Relaxed structures from a DFT study of Mn on Al's site at the I2 stacking fault on (0001) in AlN (P63mc)

They can include metastable forms and reference structures, such as a clean host or a free molecule. Learned potentials proposed many of the starting structures, and made any amorphous part.

A guest at one site (Al119MnN120, charge -1, net moment 5 μB), relaxed in r2SCAN:
240
Lattice="9.3213 -5.3817 0 0 10.7633 0 -1.5536 -0.8969 24.9637" pbc="T T T"
N 4.661 -2.695 1.876
N 7.763 -2.689 1.876
N 0 0.001 1.877
N 3.107 -0.022 1.9
N 6.213 0.001 1.877
N 1.534 2.702 1.9
N 4.68 2.702 1.9
N 7.771 2.693 1.876
N -0.004 5.384 1.876
N 3.107 5.381 1.877
N 6.217 5.384 1.876
N 1.553 8.069 1.876
Al 3.107 1.794 2.428
Al 6.214 -3.588 2.461
Al 1.551 -0.902 2.467
Al 4.662 -0.902 2.467
Al 7.766 -0.896 2.461
Al -0.006 1.795 2.467
Al 6.219 1.795 2.467
Al 1.55 4.489 2.467
Al 4.663 4.489 2.467
Al 7.768 4.486 2.461
Al -0.001 7.176 2.461
Al 3.107 7.174 2.461
N 6.214 -3.588 4.364
N 1.549 -0.899 4.368
N 4.664 -0.899 4.368
N 7.768 -0.897 4.363
N -0.005 1.792 4.368
N 3.107 1.794 4.35
N 6.218 1.792 4.368
N 1.553 4.49 4.368
N 4.66 4.49 4.368
N 7.766 4.484 4.363
N -0.001 7.176 4.364
N 3.107 7.177 4.363
Al 3.107 0.003 4.94
Al 1.555 2.69 4.94
Al 4.658 2.69 4.94
Al 4.66 -2.691 4.952
Al 7.766 -2.691 4.952
Al -0.002 -0.001 4.952
Al 6.215 -0.001 4.952
Al 7.768 2.691 4.952
Al -0.001 5.383 4.952
Al 3.107 5.384 4.952
Al 6.214 5.383 4.952
Al 1.553 8.072 4.952
N 3.107 0 6.844
N 1.553 2.691 6.844
N 4.66 2.691 6.844
N 4.66 -2.692 6.851
N 7.766 -2.69 6.851
N -0.001 0 6.851
N 6.214 0 6.851
N 7.768 2.692 6.851
N -0.001 5.382 6.851
N 3.107 5.383 6.851
N 6.215 5.382 6.851
N 1.553 8.072 6.851
Al 6.214 -3.588 7.441
Al 1.554 -0.896 7.437
Al 4.659 -0.896 7.437
Al 7.767 -0.897 7.441
Al 0 1.795 7.437
Al 3.107 1.794 7.435
Al 6.213 1.795 7.437
Al 1.553 4.484 7.437
Al 4.66 4.484 7.437
Al 7.767 4.485 7.441
Al -0.001 7.176 7.441
Al 3.107 7.175 7.441
N 6.214 -3.588 9.337
N 1.553 -0.897 9.335
N 4.66 -0.897 9.335
N 7.767 -0.897 9.337
N 0 1.794 9.335
N 3.106 1.794 9.333
N 6.213 1.794 9.335
N 1.553 4.484 9.335
N 4.66 4.484 9.335
N 7.767 4.485 9.337
N 0 7.176 9.337
N 3.107 7.176 9.337
Al 4.66 -2.69 9.93
Al 7.768 -2.691 9.93
Al 0 0 9.93
Al 3.107 0.001 9.929
Al 6.213 0.001 9.929
Al 1.553 2.691 9.929
Al 4.66 2.691 9.929
Al 7.767 2.691 9.93
Al 0 5.381 9.93
Al 3.107 5.381 9.929
Al 6.213 5.382 9.93
Al 1.553 8.073 9.93
N 4.66 -2.69 11.837
N 7.768 -2.691 11.836
N 0 0 11.837
N 3.107 0 11.836
N 6.214 0 11.836
N 1.553 2.691 11.836
N 4.66 2.691 11.836
N 7.767 2.691 11.837
N 0 5.382 11.837
N 3.107 5.382 11.836
N 6.214 5.382 11.837
N 1.553 8.073 11.836
Al 7.767 -4.485 12.448
Al 3.106 -1.793 12.448
Al 6.214 -1.794 12.446
Al 1.553 0.897 12.447
Al 4.66 0.897 12.447
Al 7.767 0.897 12.447
Al 0 3.588 12.448
Al 3.107 3.588 12.447
Al 6.213 3.588 12.446
Al 1.553 6.279 12.446
Al 4.66 6.279 12.447
Al -0.001 8.97 12.448
N 7.767 -4.484 14.35
N 3.106 -1.794 14.35
N 6.214 -1.794 14.348
N 1.553 0.897 14.349
N 4.66 0.897 14.35
N 7.767 0.897 14.349
N -0.001 3.588 14.35
N 3.107 3.588 14.35
N 6.213 3.588 14.348
N 1.553 6.279 14.348
N 4.66 6.279 14.349
N -0.001 8.969 14.35
Al 6.213 -3.587 14.964
Al 1.553 -0.896 14.965
Al 4.661 -0.897 14.962
Al 7.766 -0.897 14.964
Al 0 1.794 14.965
Al 3.106 1.794 14.965
Al 6.214 1.795 14.964
Al 1.553 4.486 14.962
Al 4.661 4.485 14.964
Al 7.766 4.484 14.962
Al 0 7.175 14.964
Al 3.106 7.175 14.964
N 4.663 -0.898 16.849
N 1.553 4.488 16.849
N 7.765 4.483 16.849
N 6.212 -3.586 16.852
N 1.553 -0.897 16.853
N 7.765 -0.896 16.852
N -0.001 1.794 16.853
N 3.107 1.794 16.853
N 6.215 1.795 16.852
N 4.662 4.486 16.852
N 0 7.174 16.852
N 3.106 7.174 16.852
Al 7.765 -4.486 17.456
Al 3.109 -1.795 17.456
Al 6.214 -1.794 17.462
Al 1.553 0.897 17.466
Al 4.662 0.895 17.456
Al 7.767 0.897 17.461
Al 0 3.591 17.456
Al 3.106 3.591 17.456
Al 6.213 3.588 17.462
Al 1.553 6.28 17.462
Al 4.66 6.279 17.461
Al -0.003 8.969 17.456
N 7.758 -4.491 19.337
N 3.116 -1.798 19.337
N 4.669 0.891 19.337
N 7.767 0.897 19.349
N 0.001 3.599 19.337
N 3.105 3.599 19.337
N 4.66 6.279 19.349
N -0.01 8.965 19.337
N 6.217 -1.796 19.353
N 1.553 0.897 19.352
N 6.21 3.586 19.353
N 1.553 6.283 19.353
Al 6.215 -3.59 19.96
Al 1.553 -0.909 19.957
Al 4.659 -0.896 19.955
Al 7.77 -0.896 19.96
Al -0.012 1.8 19.957
Al 3.118 1.8 19.957
Al 6.213 1.791 19.96
Al 1.553 4.484 19.955
Al 4.657 4.485 19.96
Al 7.768 4.485 19.955
Al -0.002 7.178 19.96
Al 3.108 7.178 19.96
N 1.553 -1.047 21.799
N -0.13 1.869 21.799
N 3.236 1.869 21.799
N 6.192 -3.585 21.853
N 4.661 -0.897 21.85
N 7.755 -0.879 21.853
N 6.235 1.796 21.853
N 1.553 4.486 21.85
N 4.673 4.503 21.853
N 7.766 4.485 21.85
N -0.01 7.156 21.853
N 3.116 7.156 21.853
Al 7.761 -4.475 22.443
Al 3.102 -1.804 22.443
Al 6.213 -1.793 22.443
Al 4.667 0.907 22.443
Al -0.012 3.589 22.443
Al 3.118 3.589 22.443
Al 6.215 3.589 22.443
Al 1.553 6.278 22.443
Al 0.004 8.959 22.443
Mn 1.553 0.897 22.462
Al 7.767 0.897 22.451
Al 4.66 6.279 22.451
N 6.212 -1.793 24.348
N 6.215 3.589 24.348
N 1.553 6.277 24.348
N 7.762 -4.483 24.351
N 3.108 -1.799 24.351
N 4.665 0.899 24.351
N 7.767 0.897 24.353
N -0.004 3.591 24.351
N 3.11 3.591 24.351
N 4.66 6.279 24.353
N -0.001 8.965 24.351
N 1.553 0.897 24.528
Al 6.213 -3.587 24.936
Al -1.549 -0.894 24.933
Al 4.655 -0.894 24.933
Al 7.766 -0.897 24.936
Al 6.214 1.795 24.936
Al 1.553 4.48 24.934
Al 4.661 4.485 24.936
Al 0 7.175 24.936
Al 3.106 7.175 24.936
Al 1.553 -0.899 24.955
Al -0.002 1.795 24.955
Al 3.108 1.795 24.955

A guest at one site (Al119MnN120, charge -1, net moment 5 μB), relaxed in r2SCAN:
240
Lattice="9.3213 -5.3817 0 0 10.7633 0 -1.5536 -0.8969 24.9637" pbc="T T T"
N 4.661 -2.69 1.857
N 7.769 -2.691 1.857
N 0.001 0 1.857
N 3.108 0 1.857
N 6.215 0 1.857
N 1.554 2.691 1.857
N 4.661 2.691 1.856
N 7.768 2.691 1.857
N 0.001 5.382 1.857
N 3.108 5.382 1.857
N 6.215 5.382 1.857
N 1.554 8.073 1.857
Al 6.215 -3.587 2.455
Al 1.554 -0.896 2.456
Al 4.661 -0.896 2.456
Al 7.769 -0.897 2.455
Al 0.001 1.794 2.456
Al 3.108 1.794 2.456
Al 6.214 1.794 2.455
Al 1.554 4.485 2.456
Al 4.661 4.485 2.455
Al 7.769 4.485 2.456
Al 0.001 7.176 2.455
Al 3.108 7.176 2.455
N 6.216 -3.587 4.347
N 1.554 -0.897 4.348
N 4.662 -0.897 4.348
N 7.769 -0.897 4.346
N 0.001 1.794 4.348
N 3.108 1.794 4.348
N 6.214 1.794 4.346
N 1.554 4.485 4.348
N 4.661 4.484 4.346
N 7.768 4.485 4.348
N 0.001 7.176 4.347
N 3.107 7.176 4.346
Al 7.768 2.69 4.95
Al 0 5.383 4.95
Al 6.214 5.382 4.95
Al 4.662 -2.692 4.95
Al 7.769 -2.691 4.952
Al 0.001 0 4.952
Al 3.108 0 4.952
Al 6.216 0.001 4.95
Al 1.554 2.691 4.952
Al 4.661 2.691 4.952
Al 3.109 5.383 4.95
Al 1.554 8.073 4.952
N 4.662 -2.693 6.838
N 7.768 -2.69 6.841
N 0 0 6.84
N 3.109 0 6.84
N 6.218 0.001 6.838
N 1.554 2.692 6.84
N 4.661 2.691 6.841
N 7.767 2.688 6.838
N -0.001 5.384 6.838
N 3.11 5.384 6.838
N 6.212 5.383 6.838
N 1.554 8.073 6.841
Al 6.216 -3.589 7.449
Al 4.665 -0.899 7.442
Al 7.77 -0.897 7.449
Al 6.214 1.793 7.449
Al 1.554 4.49 7.442
Al 4.66 4.485 7.449
Al 7.764 4.483 7.442
Al 0 7.177 7.449
Al 3.108 7.177 7.449
Al 1.554 -0.896 7.451
Al 0.001 1.794 7.451
Al 3.107 1.794 7.451
N 6.218 -3.591 9.339
N 1.554 -0.896 9.336
N 4.675 -0.905 9.32
N 7.773 -0.897 9.339
N 0.001 1.794 9.336
N 3.108 1.794 9.336
N 6.212 1.791 9.339
N 1.554 4.501 9.32
N 4.657 4.484 9.339
N 7.754 4.477 9.32
N -0.001 7.18 9.339
N 3.109 7.18 9.339
Al 4.666 -2.689 9.946
Al 7.774 -2.694 9.947
Al -0.009 -0.005 9.948
Al 3.118 -0.005 9.948
Al 6.216 -0.004 9.946
Al 1.554 2.703 9.948
Al 4.656 2.688 9.947
Al 7.764 2.693 9.946
Al 0.004 5.385 9.946
Al 3.104 5.385 9.946
Al 6.214 5.378 9.946
Al 1.554 8.079 9.947
N -0.121 -0.07 11.803
N 3.229 -0.07 11.803
N 1.554 2.831 11.803
N 4.675 -2.706 11.85
N 7.766 -2.689 11.851
N 6.235 -0.003 11.85
N 4.664 2.693 11.851
N 7.755 2.676 11.85
N -0.006 5.401 11.851
N 3.115 5.401 11.851
N 6.195 5.378 11.85
N 1.554 8.07 11.851
Al 7.762 -4.492 12.453
Al 3.118 -1.796 12.453
Al 6.215 -1.794 12.456
Mn 1.554 0.897 12.471
Al 4.668 0.89 12.453
Al 7.768 0.897 12.458
Al 0.004 3.597 12.453
Al 3.105 3.597 12.453
Al 6.214 3.588 12.455
Al 1.554 6.28 12.456
Al 4.661 6.279 12.458
Al -0.009 8.968 12.453
N 7.762 -4.482 14.373
N 3.109 -1.8 14.373
N 6.212 -1.792 14.371
N 4.668 0.9 14.373
N 7.769 0.897 14.373
N -0.004 3.592 14.373
N 3.113 3.592 14.373
N 6.218 3.59 14.371
N 1.554 6.275 14.371
N 4.661 6.279 14.373
N 0 8.963 14.373
N 1.554 0.897 14.549
Al 6.214 -3.586 14.97
Al 1.554 -0.898 14.982
Al 4.656 -0.894 14.967
Al 7.767 -0.896 14.97
Al -0.001 1.795 14.982
Al 3.109 1.795 14.982
Al 6.216 1.795 14.97
Al 1.554 4.479 14.967
Al 4.663 4.485 14.97
Al 7.774 4.488 14.967
Al 0.001 7.174 14.97
Al 3.107 7.174 14.97
N 6.211 -3.586 16.873
N 1.554 -0.919 16.893
N 4.66 -0.896 16.873
N 7.765 -0.894 16.873
N -0.018 1.805 16.893
N 3.127 1.805 16.893
N 6.219 1.796 16.873
N 1.554 4.484 16.873
N 4.665 4.488 16.873
N 7.77 4.485 16.873
N 0 7.171 16.873
N 3.109 7.171 16.873
Al 1.554 0.897 17.422
Al 7.764 -4.483 17.462
Al 3.109 -1.798 17.462
Al 6.213 -1.793 17.457
Al 4.666 0.898 17.462
Al 7.769 0.897 17.458
Al -0.003 3.591 17.462
Al 3.111 3.591 17.462
Al 6.217 3.589 17.457
Al 1.554 6.277 17.457
Al 4.661 6.279 17.458
Al 0 8.965 17.462
N 1.554 0.897 19.345
N 7.764 -4.487 19.363
N 3.112 -1.796 19.363
N 6.216 -1.794 19.359
N 4.666 0.895 19.363
N 7.769 0.897 19.36
N 0.001 3.593 19.363
N 3.108 3.593 19.363
N 6.214 3.587 19.359
N 1.554 6.28 19.359
N 4.661 6.279 19.36
N -0.003 8.967 19.363
Al 6.214 -3.588 19.947
Al 1.554 -0.894 19.936
Al 4.663 -0.898 19.948
Al 7.768 -0.896 19.947
Al 0.003 1.793 19.936
Al 3.105 1.793 19.936
Al 6.216 1.794 19.947
Al 1.554 4.487 19.948
Al 4.662 4.485 19.947
Al 7.767 4.484 19.948
Al 0.001 7.175 19.947
Al 3.108 7.175 19.947
N 6.214 -3.587 21.847
N 1.554 -0.896 21.84
N 4.662 -0.897 21.847
N 7.768 -0.896 21.847
N 0.001 1.794 21.84
N 3.108 1.794 21.84
N 6.216 1.795 21.847
N 1.554 4.486 21.847
N 4.662 4.485 21.847
N 7.768 4.485 21.847
N 0.001 7.175 21.847
N 3.108 7.175 21.847
Al 7.77 -4.484 22.433
Al 3.107 -1.793 22.433
Al 6.215 -1.794 22.437
Al 1.554 0.897 22.431
Al 4.66 0.898 22.433
Al 7.769 0.897 22.437
Al 0.001 3.587 22.433
Al 3.108 3.587 22.433
Al 6.215 3.588 22.437
Al 1.554 6.278 22.437
Al 4.661 6.279 22.437
Al 0.002 8.97 22.433
N 7.769 -4.484 24.331
N 3.107 -1.793 24.331
N 6.215 -1.794 24.333
N 1.554 0.897 24.33
N 4.661 0.897 24.331
N 7.768 0.897 24.333
N 0.001 3.588 24.331
N 3.108 3.588 24.331
N 6.215 3.588 24.333
N 1.554 6.279 24.333
N 4.661 6.279 24.333
N 0.001 8.97 24.331
Al 6.216 -3.588 24.926
Al 1.554 -0.896 24.926
Al 4.661 -0.896 24.926
Al 7.769 -0.897 24.927
Al 0.001 1.794 24.926
Al 3.107 1.794 24.925
Al 6.215 1.794 24.927
Al 1.554 4.484 24.926
Al 4.661 4.485 24.927
Al 7.769 4.485 24.926
Al 0.001 7.176 24.926
Al 3.108 7.176 24.927

A guest at one site (Al119MnN120, charge -1, net moment 5 μB), relaxed in r2SCAN:
240
Lattice="9.3213 -5.3817 0 0 10.7633 0 -1.5536 -0.8969 24.9637" pbc="T T T"
N 4.66 -2.691 1.853
N 7.768 -2.691 1.855
N 0 0 1.855
N 3.107 0 1.855
N 6.214 0 1.854
N 1.553 2.691 1.855
N 4.661 2.691 1.853
N 7.768 2.691 1.855
N 0 5.381 1.853
N 3.107 5.381 1.854
N 6.214 5.381 1.855
N 1.554 8.072 1.855
Al 6.213 -3.587 2.457
Al 1.553 -0.897 2.459
Al 4.661 -0.898 2.458
Al 7.768 -0.896 2.458
Al 0 1.793 2.459
Al 3.108 1.794 2.457
Al 6.213 1.793 2.458
Al 1.553 4.485 2.458
Al 4.66 4.484 2.458
Al 7.768 4.485 2.459
Al 0 7.174 2.457
Al 3.108 7.175 2.458
N 6.212 -3.586 4.343
N 1.554 -0.897 4.347
N 4.662 -0.898 4.346
N 7.768 -0.895 4.346
N 0 1.794 4.347
N 3.11 1.795 4.343
N 6.213 1.793 4.346
N 1.553 4.486 4.346
N 4.659 4.483 4.346
N 7.768 4.484 4.347
N 0 7.172 4.343
N 3.109 7.175 4.346
Al 4.66 -2.691 4.956
Al 7.765 -2.69 4.951
Al 0 0 4.962
Al 3.109 0.002 4.951
Al 6.214 0 4.956
Al 1.556 2.691 4.951
Al 4.662 2.691 4.956
Al 7.768 2.688 4.951
Al 0 5.38 4.956
Al 3.107 5.381 4.955
Al 6.212 5.383 4.951
Al 1.553 8.07 4.951
N 4.657 -2.689 6.847
N 7.758 -2.687 6.831
N 0 0 6.848
N 3.115 0.006 6.831
N 6.214 0 6.843
N 1.563 2.695 6.831
N 4.665 2.693 6.847
N 7.769 2.681 6.831
N 0 5.377 6.847
N 3.107 5.381 6.843
N 6.206 5.388 6.831
N 1.552 8.062 6.831
Al 6.214 -3.588 7.448
Al 3.107 1.794 7.448
Al 0 7.176 7.448
Al 1.564 -0.903 7.452
Al 4.659 -0.894 7.454
Al 7.766 -0.9 7.454
Al 0 1.806 7.452
Al 6.218 1.793 7.454
Al 1.556 4.482 7.454
Al 4.662 4.488 7.454
Al 7.757 4.478 7.452
Al 3.104 7.175 7.454
N 6.211 -3.586 9.342
N 1.678 -0.969 9.297
N 4.68 -0.898 9.346
N 7.758 -0.88 9.346
N 3.11 1.796 9.342
N 6.204 1.777 9.346
N 0 1.938 9.297
N 7.643 4.413 9.297
N 1.563 4.502 9.346
N 4.641 4.484 9.346
N 0 7.172 9.342
N 3.117 7.159 9.346
Al 4.659 -2.69 9.936
Al 7.77 -2.683 9.937
Al 3.113 -0.006 9.937
Al 6.214 0 9.945
Al 1.551 2.698 9.937
Al 4.662 2.691 9.936
Al 7.76 2.689 9.937
Al 0 5.38 9.936
Al 3.107 5.381 9.945
Al 6.209 5.376 9.937
Al 1.561 8.07 9.937
Mn 0 0 9.975
N 4.657 -2.689 11.853
N 7.762 -2.688 11.859
N 3.113 0.004 11.859
N 6.214 0 11.86
N 1.56 2.693 11.859
N 4.664 2.693 11.853
N 7.768 2.684 11.859
N 0 5.377 11.853
N 3.107 5.381 11.86
N 6.209 5.385 11.859
N 1.553 8.066 11.859
N 0 0 12.035
Al 7.768 -4.485 12.473
Al 3.101 -1.791 12.451
Al 6.211 -1.795 12.455
Al 1.553 0.896 12.473
Al 4.661 0.899 12.455
Al 7.77 0.895 12.455
Al 0 3.581 12.451
Al 3.11 3.587 12.455
Al 6.22 3.591 12.451
Al 1.552 6.276 12.455
Al 4.66 6.281 12.455
Al 0 8.97 12.473
N 7.752 -4.476 14.4
N 3.105 -1.793 14.37
N 6.209 -1.792 14.373
N 1.569 0.906 14.4
N 4.665 0.9 14.373
N 7.769 0.891 14.373
N 0 3.585 14.37
N 3.112 3.589 14.373
N 6.217 3.589 14.37
N 1.552 6.273 14.373
N 4.657 6.282 14.373
N 0 8.951 14.4
Al 6.207 -3.584 14.978
Al 1.55 -0.895 14.97
Al 4.657 -0.894 14.967
Al 7.767 -0.902 14.967
Al 0 1.79 14.97
Al 3.115 1.798 14.978
Al 6.219 1.795 14.967
Al 1.555 4.48 14.967
Al 4.664 4.488 14.967
Al 7.771 4.486 14.97
Al 0 7.167 14.978
Al 3.103 7.177 14.967
N 6.208 -3.584 16.878
N 1.555 -0.898 16.874
N 4.659 -0.895 16.87
N 7.767 -0.899 16.87
N 0 1.795 16.874
N 3.113 1.797 16.878
N 6.216 1.794 16.87
N 1.554 4.483 16.87
N 4.662 4.486 16.87
N 7.767 4.484 16.874
N 0 7.168 16.878
N 3.105 7.175 16.87
Al 7.766 -4.484 17.453
Al 3.106 -1.794 17.457
Al 6.212 -1.792 17.458
Al 1.555 0.898 17.453
Al 4.663 0.898 17.458
Al 7.767 0.894 17.458
Al 0 3.587 17.457
Al 3.109 3.589 17.458
Al 6.215 3.588 17.457
Al 1.554 6.276 17.458
Al 4.658 6.279 17.458
Al 0 8.967 17.453
N 7.767 -4.485 19.355
N 3.108 -1.795 19.356
N 6.214 -1.793 19.357
N 1.554 0.897 19.355
N 4.662 0.896 19.357
N 7.767 0.896 19.357
N 0 3.589 19.356
N 3.107 3.589 19.357
N 6.213 3.587 19.356
N 1.554 6.278 19.357
N 4.659 6.278 19.357
N 0 8.968 19.355
Al 6.214 -3.588 19.944
Al 1.553 -0.897 19.943
Al 4.66 -0.897 19.947
Al 7.768 -0.897 19.947
Al 0 1.793 19.943
Al 3.107 1.794 19.944
Al 6.214 1.794 19.947
Al 1.554 4.484 19.947
Al 4.661 4.485 19.947
Al 7.768 4.485 19.943
Al 0 7.175 19.944
Al 3.107 7.175 19.947
N 6.214 -3.588 21.841
N 1.553 -0.897 21.841
N 4.66 -0.897 21.843
N 7.768 -0.897 21.843
N 0 1.794 21.841
N 3.107 1.794 21.841
N 6.214 1.794 21.843
N 1.554 4.484 21.843
N 4.661 4.485 21.843
N 7.768 4.485 21.841
N 0 7.175 21.841
N 3.107 7.175 21.843
Al 7.768 -4.485 22.435
Al 3.107 -1.794 22.436
Al 6.214 -1.794 22.436
Al 1.553 0.897 22.435
Al 4.661 0.897 22.436
Al 7.768 0.897 22.436
Al 0 3.587 22.436
Al 3.107 3.587 22.436
Al 6.215 3.588 22.436
Al 1.553 6.278 22.436
Al 4.661 6.279 22.436
Al 0 8.969 22.435
N 7.768 -4.485 24.329
N 3.107 -1.794 24.329
N 6.214 -1.794 24.329
N 1.553 0.897 24.329
N 4.661 0.897 24.329
N 7.768 0.897 24.33
N 0 3.587 24.329
N 3.107 3.588 24.329
N 6.214 3.588 24.33
N 1.553 6.278 24.329
N 4.661 6.278 24.33
N 0 8.969 24.329
Al 6.215 -3.588 24.928
Al 1.553 -0.897 24.928
Al 4.661 -0.897 24.928
Al 7.768 -0.897 24.927
Al 0 1.794 24.928
Al 3.107 1.794 24.927
Al 6.214 1.794 24.928
Al 1.554 4.484 24.928
Al 4.661 4.484 24.928
Al 7.768 4.485 24.928
Al 0 7.176 24.928
Al 3.107 7.176 24.927

A guest at one site (Al119MnN120, charge -1, net moment 5 μB), relaxed in r2SCAN:
240
Lattice="9.3213 -5.3817 0 0 10.7633 0 -1.5536 -0.8969 24.9637" pbc="T T T"
N 4.661 -2.691 1.862
N 7.768 -2.691 1.861
N 0.001 0 1.862
N 3.108 0 1.86
N 6.215 0 1.86
N 1.554 2.691 1.86
N 4.661 2.691 1.858
N 7.768 2.691 1.859
N 0.001 5.382 1.862
N 3.108 5.382 1.86
N 6.214 5.381 1.859
N 1.554 8.073 1.861
Al 6.215 -3.588 2.455
Al 1.554 -0.897 2.455
Al 4.661 -0.896 2.454
Al 7.768 -0.897 2.455
Al 0.001 1.794 2.455
Al 3.108 1.794 2.454
Al 6.214 1.794 2.454
Al 1.555 4.485 2.454
Al 4.661 4.484 2.454
Al 7.768 4.484 2.454
Al 0 7.176 2.455
Al 3.108 7.175 2.455
N 6.215 -3.588 4.349
N 1.554 -0.897 4.35
N 4.661 -0.897 4.349
N 7.768 -0.897 4.35
N 0.001 1.794 4.35
N 3.108 1.794 4.348
N 6.215 1.794 4.349
N 1.554 4.485 4.349
N 4.661 4.485 4.349
N 7.768 4.485 4.349
N 0 7.176 4.349
N 3.108 7.176 4.35
Al 4.662 -2.691 4.948
Al 7.768 -2.691 4.948
Al 0 0 4.949
Al 3.108 0 4.948
Al 6.215 0 4.949
Al 1.554 2.691 4.948
Al 4.661 2.691 4.948
Al 7.768 2.69 4.948
Al 0.001 5.382 4.948
Al 3.108 5.382 4.949
Al 6.214 5.382 4.948
Al 1.554 8.073 4.948
N 4.662 -2.691 6.84
N 7.768 -2.692 6.84
N 0 -0.001 6.841
N 3.108 0 6.839
N 6.216 0 6.841
N 1.554 2.691 6.839
N 4.661 2.691 6.839
N 7.769 2.69 6.84
N 0.001 5.382 6.84
N 3.108 5.383 6.841
N 6.214 5.382 6.84
N 1.553 8.073 6.84
Al 6.215 -3.588 7.446
Al 1.554 -0.897 7.443
Al 4.661 -0.897 7.444
Al 7.77 -0.898 7.443
Al 0.001 1.794 7.443
Al 3.108 1.794 7.444
Al 6.215 1.794 7.444
Al 1.554 4.485 7.444
Al 4.661 4.485 7.444
Al 7.766 4.484 7.443
Al 0.001 7.176 7.446
Al 3.108 7.178 7.443
N 6.215 -3.588 9.338
N 1.554 -0.896 9.332
N 4.662 -0.896 9.332
N 7.774 -0.9 9.331
N 0.001 1.793 9.332
N 3.108 1.794 9.332
N 6.215 1.793 9.332
N 1.555 4.485 9.332
N 4.661 4.485 9.332
N 7.763 4.482 9.331
N 0.001 7.176 9.338
N 3.108 7.182 9.331
Al 4.661 -2.688 9.944
Al 7.771 -2.692 9.944
Al -0.004 -0.003 9.935
Al 3.108 0.001 9.942
Al 6.22 -0.003 9.935
Al 1.555 2.69 9.942
Al 4.661 2.69 9.942
Al 7.766 2.69 9.944
Al 0.003 5.38 9.944
Al 3.108 5.387 9.935
Al 6.212 5.38 9.944
Al 1.554 8.076 9.944
N 4.662 -2.685 11.845
N 7.772 -2.694 11.845
N -0.014 -0.009 11.823
N 3.108 0 11.837
N 6.23 -0.009 11.823
N 1.554 2.691 11.837
N 4.662 2.691 11.837
N 7.764 2.687 11.845
N 0.006 5.38 11.845
N 3.108 5.399 11.823
N 6.21 5.38 11.845
N 1.553 8.078 11.845
Al 7.767 -4.49 12.461
Al 3.108 -1.786 12.464
Al 6.22 -1.792 12.461
Al 1.544 0.891 12.46
Al 4.672 0.891 12.46
Al 7.77 0.892 12.461
Al 0.007 3.584 12.464
Al 3.108 3.6 12.46
Al 6.208 3.584 12.464
Al 1.558 6.282 12.461
Al 4.657 6.282 12.461
Al -0.004 8.971 12.461
N 1.426 0.823 14.313
N 4.789 0.823 14.313
N 3.108 3.736 14.313
N 7.746 -4.49 14.366
N 3.108 -1.794 14.368
N 6.23 -1.81 14.366
N 7.79 0.892 14.366
N 0.001 3.588 14.368
N 6.215 3.588 14.368
N 1.548 6.3 14.366
N 4.668 6.3 14.366
N -0.015 8.953 14.366
Al 6.215 -3.588 14.973
Al 1.541 -0.898 14.966
Al 4.675 -0.898 14.966
Al 7.771 -0.899 14.97
Al -0.007 1.783 14.966
Mn 3.108 1.794 14.956
Al 6.222 1.783 14.966
Al 1.56 4.497 14.966
Al 4.655 4.497 14.966
Al 7.765 4.483 14.97
Al 0.001 7.176 14.973
Al 3.108 7.179 14.97
N 6.215 -3.588 16.875
N 1.55 -0.9 16.874
N 4.666 -0.9 16.874
N 7.77 -0.898 16.873
N -0.005 1.792 16.874
N 6.22 1.792 16.874
N 1.553 4.49 16.874
N 4.662 4.49 16.874
N 7.767 4.484 16.873
N 0.001 7.176 16.875
N 3.108 7.178 16.873
N 3.108 1.794 17.03
Al 7.768 -4.486 17.459
Al 3.108 -1.788 17.456
Al 6.216 -1.794 17.459
Al 1.555 0.897 17.472
Al 4.661 0.897 17.472
Al 7.769 0.896 17.459
Al 0.006 3.585 17.456
Al 3.108 3.587 17.472
Al 6.209 3.585 17.456
Al 1.555 6.279 17.459
Al 4.661 6.279 17.459
Al 0 8.969 17.459
N 7.765 -4.486 19.363
N 3.108 -1.793 19.363
N 6.218 -1.796 19.363
N 1.537 0.887 19.383
N 4.679 0.887 19.383
N 7.772 0.896 19.363
N 0.001 3.587 19.363
N 3.108 3.608 19.383
N 6.214 3.587 19.363
N 1.553 6.282 19.363
N 4.662 6.282 19.363
N -0.002 8.967 19.363
Al 6.215 -3.588 19.948
Al 7.77 -0.898 19.947
Al 3.108 1.794 19.917
Al 7.767 4.484 19.947
Al 0.001 7.176 19.948
Al 3.108 7.177 19.947
Al 1.551 -0.9 19.952
Al 4.664 -0.9 19.952
Al -0.004 1.793 19.952
Al 6.219 1.793 19.952
Al 1.553 4.489 19.952
Al 4.662 4.489 19.952
N 3.108 1.794 21.838
N 6.215 -3.588 21.851
N 1.554 -0.901 21.854
N 4.661 -0.901 21.854
N 7.768 -0.896 21.85
N -0.003 1.796 21.854
N 6.219 1.796 21.854
N 1.55 4.487 21.854
N 4.665 4.487 21.854
N 7.769 4.485 21.85
N 0.001 7.176 21.851
N 3.108 7.175 21.85
Al 7.768 -4.485 22.438
Al 3.108 -1.796 22.439
Al 6.215 -1.794 22.438
Al 1.556 0.898 22.428
Al 4.659 0.898 22.428
Al 7.769 0.897 22.438
Al -0.001 3.589 22.439
Al 3.108 3.585 22.428
Al 6.216 3.589 22.439
Al 1.554 6.279 22.438
Al 4.661 6.279 22.438
Al 0 8.969 22.438
N 7.768 -4.485 24.338
N 3.108 -1.795 24.338
N 6.216 -1.794 24.338
N 1.554 0.897 24.332
N 4.661 0.897 24.332
N 7.769 0.896 24.338
N 0 3.588 24.338
N 3.108 3.587 24.332
N 6.215 3.588 24.338
N 1.554 6.28 24.338
N 4.661 6.28 24.338
N 0 8.969 24.338
Al 6.215 -3.588 24.928
Al 1.554 -0.896 24.925
Al 4.661 -0.896 24.925
Al 7.769 -0.897 24.929
Al 0.001 1.793 24.925
Al 3.108 1.794 24.923
Al 6.214 1.793 24.925
Al 1.555 4.484 24.925
Al 4.66 4.484 24.925
Al 7.768 4.485 24.929
Al 0.001 7.176 24.928
Al 3.108 7.176 24.929
